Relaxed structures from a DFT study of Mo on Si's site at the Si core of the basal 90° Shockley partial in SiC (P63mc)

They can include metastable forms and reference structures, such as a clean host or a free molecule. Learned potentials proposed many of the starting structures, and made any amorphous part.

The defect in the perfect supercell (C448MoSi447, charge +2), relaxed in r2SCAN:
896
Lattice="18.6574 -20.1532 -1.5388 18.6574 20.1532 1.5388 0 0 12.3107" pbc="T T T"
Si 17.76 -17.625 0
C 17.769 -15.74 0
Si 15.989 -15.11 0
Si 21.324 -15.11 0
C 15.993 -13.227 0
C 21.323 -13.227 0
Si 14.214 -12.594 0
Si 19.546 -12.592 0
Si 24.877 -12.594 0
C 14.216 -10.701 0
C 19.546 -10.701 0
C 24.876 -10.701 0
Si 10.664 -10.079 0
Si 15.993 -10.076 0
Si 21.323 -10.075 0
Si 26.652 -10.077 0
C 10.663 -8.189 0
C 15.993 -8.189 0
C 21.323 -8.189 0
C 26.652 -8.189 0
Si 7.114 -7.563 -0.001
Si 12.441 -7.558 0
Si 17.77 -7.557 0
Si 23.099 -7.557 0
Si 28.427 -7.559 0
C 7.111 -5.665 0
C 12.44 -5.663 0
C 17.77 -5.663 0
C 23.099 -5.663 0
C 28.429 -5.664 0
Si 5.342 -5.048 -0.006
Si 10.666 -5.04 0
Si 15.994 -5.039 0
Si 21.322 -5.039 0
Si 26.649 -5.04 0
Si 31.974 -5.043 0
C 5.343 -3.154 -0.003
C 10.664 -3.151 0
C 15.993 -3.151 0
C 21.323 -3.15 0
C 26.652 -3.151 0
C 31.98 -3.152 -0.001
Si 3.597 -2.505 -0.044
Si 8.893 -2.519 -0.001
Si 14.218 -2.52 0
Si 19.546 -2.519 0
Si 24.873 -2.52 0
Si 30.196 -2.519 0
C 3.562 -0.621 -0.005
C 8.887 -0.625 0
C 14.216 -0.625 0
C 19.546 -0.625 0
C 24.876 -0.625 0
C 30.205 -0.625 0
C 35.53 -0.621 -0.003
Si 10.668 0 0
Si 15.994 -0.002 0
Si 21.322 -0.002 0
Si 26.65 -0.001 0
C 18.657 -18.262 1.54
Si 20.438 -17.624 1.544
C 15.103 -15.739 1.539
C 20.434 -15.74 1.538
Si 18.657 -15.109 1.539
C 13.327 -13.227 1.539
C 18.658 -13.227 1.539
C 23.988 -13.227 1.539
Si 16.88 -12.593 1.539
Si 22.212 -12.593 1.539
C 11.551 -10.702 1.539
C 16.881 -10.701 1.539
C 22.211 -10.701 1.539
Si 13.328 -10.077 1.539
Si 18.657 -10.075 1.539
Si 23.988 -10.076 1.539
C 7.998 -8.19 1.539
C 13.328 -8.189 1.539
C 18.658 -8.189 1.539
C 23.987 -8.189 1.539
C 29.317 -8.189 1.539
Si 9.778 -7.56 1.539
Si 15.105 -7.557 1.539
Si 20.434 -7.556 1.539
Si 25.763 -7.558 1.539
C 9.775 -5.664 1.539
C 15.105 -5.663 1.539
C 20.434 -5.663 1.539
C 25.764 -5.663 1.539
C 31.094 -5.664 1.539
Si 8.004 -5.042 1.539
Si 13.33 -5.04 1.539
Si 18.658 -5.039 1.539
Si 23.986 -5.039 1.539
Si 29.312 -5.041 1.539
C 8 -3.152 1.539
C 13.328 -3.151 1.539
C 18.658 -3.151 1.539
C 23.987 -3.151 1.539
C 29.316 -3.151 1.539
Si 6.235 -2.516 1.539
Si 11.555 -2.52 1.539
Si 16.882 -2.519 1.539
Si 22.21 -2.519 1.539
Si 27.536 -2.519 1.539
Si 32.848 -2.517 1.539
C 0.889 -0.579 1.538
C 6.223 -0.624 1.539
C 11.551 -0.625 1.539
C 16.881 -0.625 1.539
C 22.211 -0.625 1.539
C 27.54 -0.625 1.539
C 32.869 -0.625 1.539
Si 2.731 0.027 1.539
Si 8.008 0.002 1.539
Si 13.33 -0.001 1.539
Si 18.658 -0.002 1.539
Si 23.986 -0.001 1.539
Si 29.312 0.001 1.539
Si 34.633 0.013 1.539
C 2.667 1.891 1.539
C 7.998 1.888 1.539
C 13.327 1.887 1.539
C 18.657 1.888 1.539
C 23.988 1.888 1.539
C 29.318 1.888 1.539
C 34.647 1.89 1.539
Si 4.457 2.529 1.539
Si 9.778 2.521 1.539
Si 15.105 2.518 1.539
Si 20.434 2.517 1.539
Si 25.763 2.518 1.539
Si 31.09 2.522 1.539
C 4.442 4.415 1.539
C 9.773 4.414 1.539
C 15.103 4.413 1.539
C 20.434 4.413 1.539
C 25.765 4.413 1.539
C 31.095 4.414 1.539
Si 7.999 5.04 1.539
Si 13.327 5.036 1.539
Si 18.657 5.033 1.539
Si 23.988 5.035 1.539
Si 29.316 5.038 1.539
C 7.996 6.926 1.539
C 13.326 6.925 1.539
C 18.657 6.925 1.539
C 23.989 6.925 1.539
C 29.319 6.926 1.539
Si 11.549 7.556 1.539
Si 16.88 7.551 1.539
Si 22.212 7.551 1.538
Si 27.542 7.556 1.539
C 16.88 9.45 1.539
C 22.212 9.45 1.538
C 11.549 9.451 1.539
C 27.543 9.451 1.539
Si 13.324 10.071 1.539
Si 18.656 10.063 1.538
Si 23.991 10.068 1.538
C 13.325 11.963 1.539
C 18.657 11.96 1.538
C 23.991 11.962 1.538
Si 15.097 12.587 1.538
Si 20.437 12.572 1.535
C 15.101 14.489 1.539
C 20.436 14.482 1.535
Si 18.652 15.046 1.531
C 18.623 16.98 1.481
Si 16.818 17.648 1.528
Si 17.761 -17.623 3.087
C 17.769 -15.738 3.077
Si 15.989 -15.11 3.078
Si 21.325 -15.11 3.079
C 15.992 -13.226 3.078
C 21.323 -13.227 3.077
Si 14.214 -12.594 3.078
Si 19.546 -12.592 3.078
Si 24.877 -12.594 3.078
C 14.216 -10.701 3.078
C 19.546 -10.701 3.078
C 24.876 -10.701 3.078
Si 10.664 -10.079 3.078
Si 15.993 -10.075 3.078
Si 21.323 -10.075 3.078
Si 26.652 -10.077 3.078
C 10.663 -8.189 3.078
C 15.993 -8.189 3.078
C 21.323 -8.189 3.078
C 26.652 -8.189 3.078
Si 7.114 -7.563 3.078
Si 12.441 -7.558 3.078
Si 17.77 -7.557 3.078
Si 23.099 -7.557 3.078
Si 28.427 -7.559 3.078
C 7.111 -5.665 3.078
C 12.44 -5.663 3.078
C 17.77 -5.663 3.078
C 23.099 -5.663 3.078
C 28.429 -5.664 3.078
Si 5.342 -5.048 3.083
Si 10.666 -5.04 3.078
Si 15.994 -5.039 3.078
Si 21.322 -5.039 3.078
Si 26.649 -5.04 3.078
Si 31.974 -5.043 3.078
C 5.343 -3.154 3.079
C 10.664 -3.151 3.078
C 15.993 -3.151 3.078
C 21.323 -3.15 3.078
C 26.652 -3.151 3.078
C 31.979 -3.152 3.079
Si 3.597 -2.505 3.122
Si 8.893 -2.519 3.078
Si 14.218 -2.52 3.078
Si 19.546 -2.519 3.078
Si 24.873 -2.52 3.078
Si 30.196 -2.519 3.078
C 3.561 -0.622 3.082
C 8.887 -0.625 3.078
C 14.216 -0.625 3.078
C 19.546 -0.625 3.078
C 24.876 -0.625 3.078
C 30.205 -0.625 3.078
C 35.53 -0.622 3.081
Si 5.354 0.009 3.081
Si 10.668 0 3.078
Si 15.994 -0.002 3.078
Si 21.322 -0.002 3.078
Si 26.65 -0.001 3.078
Si 31.974 0.003 3.079
Si 37.282 0.027 3.131
C 5.333 1.89 3.078
C 10.662 1.888 3.078
C 15.992 1.888 3.078
C 21.323 1.888 3.078
C 26.653 1.888 3.078
C 31.983 1.888 3.078
Si 7.116 2.524 3.078
Si 12.441 2.519 3.078
Si 17.77 2.517 3.078
Si 23.099 2.517 3.078
Si 28.427 2.52 3.078
Si 33.753 2.526 3.079
C 7.108 4.414 3.078
C 12.438 4.413 3.078
C 17.769 4.413 3.078
C 23.1 4.413 3.078
C 28.43 4.413 3.078
Si 5.334 5.042 3.079
Si 10.663 5.038 3.078
Si 15.992 5.034 3.078
Si 21.323 5.034 3.078
Si 26.652 5.036 3.078
Si 31.981 5.041 3.078
C 10.661 6.926 3.078
C 15.991 6.925 3.078
C 21.323 6.925 3.078
C 26.654 6.926 3.078
Si 8.885 7.558 3.078
Si 14.214 7.553 3.078
Si 19.546 7.55 3.078
Si 24.878 7.553 3.078
Si 30.207 7.558 3.078
C 19.546 9.45 3.078
C 8.884 9.452 3.078
C 14.214 9.45 3.078
C 24.878 9.451 3.078
Si 10.659 10.074 3.078
Si 15.988 10.066 3.078
Si 21.325 10.063 3.078
Si 26.657 10.072 3.078
C 15.989 11.961 3.078
C 21.325 11.961 3.078
Si 12.433 12.592 3.078
Si 17.762 12.572 3.078
Si 23.108 12.577 3.078
C 17.764 14.482 3.078
C 23.109 14.484 3.078
Si 21.334 15.047 3.078
Si 15.977 15.103 3.078
C 15.984 17.001 3.078
C 21.391 16.98 3.077
Mo 19.546 17.634 3.078
Si 18.649 -20.143 4.629
C 18.657 -18.263 4.617
Si 20.435 -17.626 4.619
C 15.103 -15.738 4.617
C 20.434 -15.738 4.616
Si 18.658 -15.109 4.617
C 13.327 -13.227 4.617
C 18.657 -13.226 4.616
C 23.988 -13.227 4.616
Si 16.88 -12.592 4.617
Si 22.212 -12.593 4.617
C 11.551 -10.701 4.617
C 16.881 -10.701 4.617
C 22.211 -10.701 4.616
Si 13.328 -10.077 4.617
Si 18.657 -10.075 4.617
Si 23.988 -10.076 4.617
C 7.998 -8.19 4.617
C 13.328 -8.189 4.617
C 18.658 -8.189 4.617
C 23.987 -8.189 4.617
C 29.317 -8.19 4.617
Si 9.777 -7.56 4.617
Si 15.105 -7.557 4.617
Si 20.434 -7.557 4.617
Si 25.763 -7.558 4.617
C 9.775 -5.664 4.616
C 15.105 -5.663 4.617
C 20.434 -5.663 4.617
C 25.764 -5.664 4.617
C 31.094 -5.664 4.617
Si 8.004 -5.042 4.618
Si 13.33 -5.04 4.617
Si 18.658 -5.039 4.617
Si 23.986 -5.039 4.617
Si 29.313 -5.041 4.617
C 8.001 -3.152 4.617
C 13.328 -3.151 4.617
C 18.658 -3.151 4.617
C 23.987 -3.151 4.617
C 29.316 -3.151 4.617
Si 6.236 -2.518 4.625
Si 11.555 -2.52 4.617
Si 16.882 -2.519 4.617
Si 22.21 -2.519 4.617
Si 27.536 -2.52 4.617
Si 32.853 -2.518 4.621
C 0.89 -0.622 4.623
C 6.224 -0.625 4.619
C 11.551 -0.625 4.617
C 16.881 -0.625 4.617
C 22.211 -0.625 4.617
C 27.54 -0.625 4.617
C 32.867 -0.625 4.618
Si 2.674 0.014 4.626
Si 8.007 0.002 4.618
Si 13.33 -0.001 4.617
Si 18.658 -0.002 4.617
Si 23.986 -0.001 4.617
Si 29.312 0 4.617
Si 34.632 0.009 4.629
C 2.667 1.89 4.617
C 7.998 1.888 4.617
C 13.327 1.887 4.617
C 18.657 1.888 4.617
C 23.988 1.888 4.617
C 29.318 1.888 4.617
C 34.647 1.89 4.617
Si 4.449 2.526 4.619
Si 9.778 2.52 4.617
Si 15.105 2.518 4.617
Si 20.434 2.517 4.617
Si 25.763 2.518 4.617
Si 31.09 2.522 4.617
C 4.442 4.415 4.617
C 9.773 4.414 4.617
C 15.103 4.413 4.617
C 20.434 4.413 4.617
C 25.765 4.413 4.617
C 31.095 4.414 4.617
Si 7.999 5.04 4.617
Si 13.327 5.036 4.617
Si 18.657 5.033 4.617
Si 23.988 5.035 4.617
Si 29.317 5.038 4.617
C 7.996 6.926 4.617
C 13.326 6.925 4.617
C 18.657 6.925 4.617
C 23.989 6.925 4.617
C 29.319 6.926 4.617
Si 11.549 7.556 4.617
Si 16.88 7.551 4.617
Si 22.212 7.551 4.617
Si 27.542 7.556 4.617
C 16.88 9.45 4.617
C 22.212 9.45 4.617
C 11.549 9.451 4.617
C 27.543 9.451 4.617
Si 13.324 10.071 4.617
Si 18.656 10.063 4.617
Si 23.991 10.068 4.617
C 13.325 11.963 4.617
C 18.657 11.961 4.618
C 23.991 11.962 4.618
Si 15.097 12.587 4.617
Si 20.437 12.572 4.62
C 15.101 14.489 4.617
C 20.436 14.482 4.62
Si 18.652 15.046 4.624
Si 16.818 17.648 4.627
C 18.622 16.979 4.675
Si 17.763 -17.625 6.155
C 17.769 -15.738 6.155
Si 15.99 -15.11 6.155
Si 21.325 -15.11 6.155
C 15.992 -13.226 6.155
C 21.323 -13.226 6.155
Si 14.214 -12.594 6.155
Si 19.546 -12.592 6.155
Si 24.877 -12.594 6.155
C 14.216 -10.701 6.155
C 19.546 -10.701 6.155
C 24.876 -10.701 6.155
Si 10.664 -10.078 6.155
Si 15.993 -10.075 6.155
Si 21.323 -10.075 6.155
Si 26.652 -10.077 6.155
C 10.663 -8.189 6.155
C 15.993 -8.189 6.155
C 21.323 -8.189 6.155
C 26.652 -8.189 6.155
Si 7.112 -7.562 6.156
Si 12.441 -7.558 6.155
Si 17.77 -7.557 6.155
Si 23.099 -7.557 6.155
Si 28.427 -7.559 6.155
C 7.109 -5.664 6.155
C 12.44 -5.664 6.155
C 17.77 -5.663 6.155
C 23.099 -5.663 6.155
C 28.429 -5.664 6.156
Si 5.339 -5.044 6.158
Si 10.666 -5.041 6.156
Si 15.994 -5.039 6.155
Si 21.322 -5.039 6.155
Si 26.649 -5.04 6.155
Si 31.976 -5.043 6.156
C 5.335 -3.152 6.156
C 10.664 -3.151 6.155
C 15.993 -3.151 6.155
C 21.323 -3.151 6.155
C 26.652 -3.151 6.156
C 31.98 -3.152 6.158
Si 3.569 -2.517 6.166
Si 8.893 -2.519 6.157
Si 14.218 -2.52 6.155
Si 19.546 -2.519 6.155
Si 24.873 -2.52 6.155
Si 30.198 -2.519 6.156
C 3.556 -0.625 6.156
C 8.887 -0.625 6.156
C 14.216 -0.625 6.155
C 19.546 -0.625 6.155
C 24.875 -0.625 6.155
C 30.204 -0.625 6.156
C 35.536 -0.624 6.156
Si 5.34 0.004 6.157
Si 10.667 0 6.156
Si 15.994 -0.002 6.155
Si 21.322 -0.002 6.155
Si 26.65 -0.001 6.155
Si 31.974 0.003 6.158
C 5.332 1.888 6.155
C 10.662 1.887 6.155
C 15.992 1.887 6.155
C 21.323 1.888 6.155
C 26.653 1.888 6.155
C 31.982 1.888 6.156
Si 7.113 2.522 6.156
Si 12.441 2.519 6.155
Si 17.77 2.517 6.155
Si 23.099 2.517 6.155
Si 28.427 2.52 6.156
Si 33.753 2.525 6.158
C 7.108 4.414 6.155
C 12.438 4.413 6.155
C 17.769 4.413 6.155
C 23.1 4.413 6.155
C 28.43 4.413 6.155
Si 5.334 5.042 6.156
Si 10.663 5.037 6.155
Si 15.992 5.034 6.155
Si 21.323 5.034 6.155
Si 26.652 5.036 6.155
Si 31.981 5.041 6.156
C 10.661 6.926 6.155
C 15.991 6.925 6.155
C 21.323 6.925 6.155
C 26.654 6.926 6.155
Si 8.885 7.558 6.155
Si 14.214 7.553 6.155
Si 19.546 7.551 6.156
Si 24.878 7.554 6.156
Si 30.207 7.558 6.155
C 19.546 9.45 6.156
C 8.883 9.452 6.155
C 14.214 9.451 6.155
C 24.878 9.451 6.156
Si 10.659 10.074 6.156
Si 15.989 10.067 6.156
Si 21.325 10.065 6.157
Si 26.656 10.072 6.156
C 15.989 11.962 6.156
C 21.325 11.961 6.157
Si 12.433 12.592 6.156
Si 17.764 12.576 6.16
Si 23.104 12.587 6.157
C 17.763 14.483 6.162
C 23.101 14.489 6.155
Si 15.98 15.104 6.158
Si 21.331 15.103 6.164
C 15.983 16.999 6.163
C 21.327 17.002 6.16
Si 19.566 17.648 6.208
Si 18.649 -20.143 7.681
C 18.657 -18.263 7.693
Si 20.435 -17.626 7.691
C 15.103 -15.738 7.694
C 20.434 -15.738 7.694
Si 18.658 -15.109 7.693
C 13.327 -13.227 7.694
C 18.657 -13.226 7.694
C 23.988 -13.227 7.694
Si 16.88 -12.592 7.694
Si 22.212 -12.593 7.694
C 11.551 -10.702 7.694
C 16.881 -10.701 7.694
C 22.211 -10.701 7.694
Si 13.328 -10.077 7.694
Si 18.657 -10.075 7.694
Si 23.988 -10.076 7.694
C 7.998 -8.19 7.694
C 13.328 -8.189 7.694
C 18.658 -8.189 7.694
C 23.987 -8.189 7.694
C 29.317 -8.19 7.694
Si 9.777 -7.56 7.694
Si 15.105 -7.557 7.694
Si 20.434 -7.557 7.694
Si 25.763 -7.558 7.694
C 9.775 -5.664 7.694
C 15.105 -5.663 7.694
C 20.434 -5.663 7.694
C 25.764 -5.664 7.694
C 31.093 -5.665 7.694
Si 8.003 -5.042 7.694
Si 13.33 -5.04 7.694
Si 18.658 -5.039 7.694
Si 23.986 -5.039 7.694
Si 29.313 -5.041 7.694
C 8 -3.152 7.694
C 13.329 -3.151 7.694
C 18.658 -3.151 7.694
C 23.987 -3.151 7.694
C 29.316 -3.152 7.694
Si 6.231 -2.519 7.694
Si 11.555 -2.52 7.694
Si 16.882 -2.52 7.694
Si 22.21 -2.519 7.694
Si 27.536 -2.52 7.694
Si 32.863 -2.519 7.694
C 0.89 -0.625 7.694
C 6.222 -0.625 7.694
C 11.552 -0.625 7.694
C 16.881 -0.625 7.694
C 22.211 -0.625 7.694
C 27.54 -0.625 7.694
C 32.87 -0.625 7.694
Si 2.67 0.007 7.694
Si 8.004 0.001 7.694
Si 13.33 -0.001 7.694
Si 18.658 -0.002 7.694
Si 23.986 -0.001 7.694
Si 29.312 0 7.694
Si 34.639 0.005 7.694
C 2.666 1.889 7.694
C 7.997 1.888 7.694
C 13.327 1.887 7.694
C 18.657 1.888 7.694
C 23.988 1.888 7.694
C 29.317 1.888 7.694
C 34.648 1.889 7.694
Si 4.447 2.525 7.694
Si 9.777 2.52 7.694
Si 15.105 2.518 7.694
Si 20.434 2.517 7.694
Si 25.763 2.518 7.694
Si 31.09 2.522 7.694
C 4.442 4.414 7.694
C 9.773 4.413 7.694
C 15.103 4.413 7.694
C 20.434 4.413 7.694
C 25.765 4.413 7.694
C 31.095 4.414 7.694
Si 7.998 5.04 7.694
Si 13.327 5.036 7.694
Si 18.657 5.034 7.694
Si 23.988 5.035 7.694
Si 29.317 5.038 7.694
C 7.996 6.926 7.694
C 13.326 6.925 7.694
C 18.657 6.925 7.694
C 23.989 6.925 7.694
C 29.319 6.926 7.694
Si 11.549 7.556 7.694
Si 16.88 7.552 7.694
Si 22.212 7.552 7.694
Si 27.542 7.556 7.694
C 11.549 9.451 7.694
C 16.88 9.45 7.694
C 22.212 9.45 7.695
C 27.543 9.451 7.694
Si 13.324 10.072 7.695
Si 18.657 10.066 7.695
Si 23.991 10.07 7.694
C 13.325 11.963 7.694
C 18.658 11.962 7.695
C 23.99 11.963 7.694
Si 15.098 12.589 7.696
Si 20.435 12.586 7.696
C 15.101 14.488 7.695
C 20.434 14.489 7.694
Si 18.658 15.103 7.7
C 18.653 16.998 7.702
Si 16.872 17.637 7.7
Si 17.761 -17.623 9.224
C 17.769 -15.738 9.233
Si 15.989 -15.11 9.233
Si 21.325 -15.11 9.232
C 15.992 -13.226 9.233
C 21.323 -13.227 9.233
Si 14.214 -12.594 9.233
Si 19.546 -12.592 9.233
Si 24.877 -12.594 9.233
C 14.216 -10.701 9.233
C 19.546 -10.701 9.233
C 24.876 -10.701 9.233
Si 10.664 -10.078 9.233
Si 15.993 -10.076 9.233
Si 21.323 -10.075 9.233
Si 26.652 -10.077 9.233
C 10.663 -8.189 9.233
C 15.993 -8.189 9.233
C 21.323 -8.189 9.233
C 26.652 -8.189 9.233
Si 7.112 -7.562 9.233
Si 12.441 -7.558 9.233
Si 17.77 -7.557 9.233
Si 23.099 -7.557 9.233
Si 28.427 -7.559 9.233
C 7.11 -5.664 9.233
C 12.44 -5.664 9.233
C 17.77 -5.663 9.233
C 23.099 -5.663 9.233
C 28.429 -5.664 9.233
Si 5.339 -5.044 9.23
Si 10.666 -5.041 9.233
Si 15.994 -5.039 9.233
Si 21.322 -5.039 9.233
Si 26.649 -5.04 9.233
Si 31.976 -5.043 9.232
C 5.335 -3.152 9.232
C 10.664 -3.151 9.233
C 15.993 -3.151 9.233
C 21.323 -3.151 9.233
C 26.652 -3.151 9.233
C 31.98 -3.153 9.231
Si 3.569 -2.517 9.221
Si 8.893 -2.519 9.231
Si 14.218 -2.52 9.233
Si 19.546 -2.519 9.233
Si 24.873 -2.52 9.233
Si 30.198 -2.519 9.232
C 3.556 -0.625 9.232
C 8.887 -0.625 9.232
C 14.216 -0.625 9.233
C 19.546 -0.625 9.233
C 24.875 -0.625 9.233
C 30.204 -0.625 9.233
C 35.536 -0.624 9.232
Si 5.34 0.004 9.23
Si 10.667 0 9.233
Si 15.994 -0.002 9.233
Si 21.322 -0.002 9.233
Si 26.65 -0.001 9.233
Si 31.974 0.003 9.231
C 5.332 1.888 9.233
C 10.662 1.887 9.233
C 15.992 1.887 9.233
C 21.323 1.888 9.233
C 26.653 1.888 9.233
C 31.982 1.888 9.233
Si 7.113 2.522 9.232
Si 12.441 2.519 9.233
Si 17.77 2.517 9.233
Si 23.099 2.517 9.233
Si 28.427 2.52 9.233
Si 33.753 2.525 9.231
C 7.108 4.414 9.233
C 12.438 4.413 9.233
C 17.769 4.413 9.233
C 23.1 4.413 9.233
C 28.43 4.413 9.233
Si 5.334 5.042 9.232
Si 10.663 5.038 9.233
Si 15.992 5.034 9.233
Si 21.323 5.034 9.233
Si 26.652 5.036 9.233
Si 31.981 5.041 9.233
C 10.661 6.926 9.233
C 15.992 6.925 9.233
C 21.323 6.925 9.233
C 26.654 6.926 9.233
Si 8.885 7.558 9.233
Si 14.214 7.554 9.233
Si 19.546 7.551 9.233
Si 24.878 7.554 9.233
Si 30.207 7.558 9.233
C 8.883 9.451 9.233
C 14.214 9.451 9.233
C 19.547 9.45 9.233
C 24.878 9.451 9.233
Si 10.659 10.074 9.233
Si 15.989 10.069 9.233
Si 21.324 10.068 9.233
Si 26.656 10.073 9.233
C 15.991 11.963 9.233
C 21.324 11.963 9.233
Si 12.433 12.592 9.233
Si 17.765 12.586 9.233
Si 23.103 12.589 9.233
C 17.767 14.488 9.233
C 23.101 14.489 9.233
Si 15.986 15.109 9.233
Si 21.329 15.107 9.233
C 15.989 17.001 9.233
C 21.324 17.001 9.233
Si 19.552 17.637 9.233
C 18.657 -18.261 10.771
Si 20.438 -17.624 10.766
C 15.103 -15.739 10.772
C 20.434 -15.74 10.772
Si 18.657 -15.109 10.772
C 13.327 -13.227 10.772
C 18.658 -13.227 10.772
C 23.988 -13.227 10.772
Si 16.88 -12.593 10.772
Si 22.212 -12.593 10.772
C 11.551 -10.702 10.772
C 16.881 -10.701 10.772
C 22.211 -10.701 10.772
Si 13.328 -10.077 10.772
Si 18.657 -10.075 10.772
Si 23.988 -10.076 10.772
C 7.998 -8.19 10.771
C 13.328 -8.189 10.772
C 18.658 -8.189 10.772
C 23.987 -8.189 10.772
C 29.317 -8.19 10.772
Si 9.777 -7.56 10.772
Si 15.105 -7.557 10.772
Si 20.434 -7.556 10.772
Si 25.763 -7.558 10.772
C 9.775 -5.664 10.772
C 15.105 -5.663 10.772
C 20.434 -5.663 10.772
C 25.764 -5.664 10.772
C 31.094 -5.664 10.772
Si 8.004 -5.042 10.77
Si 13.33 -5.04 10.772
Si 18.658 -5.039 10.772
Si 23.986 -5.039 10.772
Si 29.313 -5.041 10.772
C 8.001 -3.152 10.771
C 13.328 -3.151 10.772
C 18.658 -3.151 10.772
C 23.987 -3.151 10.772
C 29.316 -3.151 10.772
Si 6.236 -2.518 10.762
Si 11.555 -2.52 10.772
Si 16.882 -2.519 10.772
Si 22.21 -2.519 10.772
Si 27.536 -2.52 10.772
Si 32.852 -2.518 10.768
C 0.89 -0.621 10.765
C 6.224 -0.625 10.769
C 11.551 -0.625 10.772
C 16.881 -0.625 10.772
C 22.211 -0.625 10.772
C 27.54 -0.625 10.772
C 32.867 -0.625 10.771
Si 2.674 0.014 10.762
Si 8.007 0.002 10.77
Si 13.33 -0.001 10.772
Si 18.658 -0.002 10.772
Si 23.986 -0.001 10.772
Si 29.312 0 10.772
Si 34.632 0.009 10.759
C 2.667 1.89 10.771
C 7.998 1.888 10.771
C 13.327 1.887 10.772
C 18.657 1.888 10.772
C 23.988 1.888 10.772
C 29.318 1.888 10.772
C 34.647 1.89 10.771
Si 4.449 2.526 10.769
Si 9.778 2.52 10.771
Si 15.105 2.518 10.772
Si 20.434 2.517 10.772
Si 25.763 2.518 10.772
Si 31.09 2.522 10.771
C 4.442 4.415 10.772
C 9.773 4.414 10.772
C 15.103 4.413 10.772
C 20.434 4.413 10.772
C 25.765 4.413 10.772
C 31.095 4.414 10.772
Si 7.999 5.04 10.771
Si 13.327 5.036 10.772
Si 18.657 5.034 10.772
Si 23.988 5.035 10.772
Si 29.317 5.038 10.772
C 7.996 6.926 10.772
C 13.326 6.925 10.772
C 18.657 6.925 10.772
C 23.989 6.925 10.772
C 29.319 6.926 10.772
Si 11.549 7.556 10.772
Si 16.88 7.552 10.772
Si 22.212 7.552 10.771
Si 27.542 7.556 10.772
C 11.549 9.451 10.772
C 16.88 9.45 10.772
C 22.212 9.45 10.771
C 27.543 9.451 10.772
Si 13.324 10.072 10.772
Si 18.657 10.066 10.771
Si 23.991 10.07 10.771
C 13.325 11.963 10.772
C 18.658 11.962 10.771
C 23.99 11.963 10.771
Si 15.098 12.589 10.77
Si 20.435 12.586 10.77
C 15.101 14.488 10.771
C 20.434 14.489 10.771
Si 18.658 15.103 10.766
C 18.653 16.998 10.764
Si 16.871 17.637 10.766
Si 5.354 0.009 12.307
Si 31.974 0.003 12.31
Si 37.282 0.028 12.256
C 5.333 1.889 12.31
C 10.662 1.888 12.311
C 15.992 1.887 12.311
C 21.323 1.888 12.311
C 26.653 1.888 12.311
C 31.983 1.888 12.311
Si 7.117 2.524 12.31
Si 12.441 2.519 12.311
Si 17.77 2.517 12.311
Si 23.099 2.517 12.311
Si 28.427 2.52 12.311
Si 33.753 2.526 12.309
C 7.108 4.414 12.311
C 12.438 4.413 12.311
C 17.769 4.413 12.311
C 23.1 4.413 12.311
C 28.43 4.413 12.311
Si 5.334 5.042 12.309
Si 10.663 5.038 12.311
Si 15.992 5.034 12.311
Si 21.323 5.034 12.311
Si 26.652 5.036 12.311
Si 31.981 5.041 12.311
C 10.661 6.926 12.311
C 15.991 6.925 12.311
C 21.323 6.925 12.31
C 26.654 6.926 12.311
Si 8.885 7.558 12.311
Si 14.214 7.554 12.311
Si 19.546 7.551 12.31
Si 24.878 7.554 12.31
Si 30.207 7.558 12.311
C 19.546 9.45 12.31
C 8.883 9.452 12.311
C 14.214 9.451 12.311
C 24.878 9.451 12.31
Si 10.659 10.074 12.311
Si 15.989 10.067 12.31
Si 21.325 10.065 12.309
Si 26.656 10.072 12.31
C 15.989 11.962 12.31
C 21.325 11.961 12.309
Si 12.433 12.592 12.31
Si 17.764 12.576 12.306
Si 23.104 12.587 12.309
C 17.763 14.483 12.304
C 23.101 14.489 12.31
Si 15.98 15.104 12.308
Si 21.331 15.103 12.302
C 15.983 16.999 12.303
C 21.327 17.002 12.306
Si 19.566 17.648 12.258
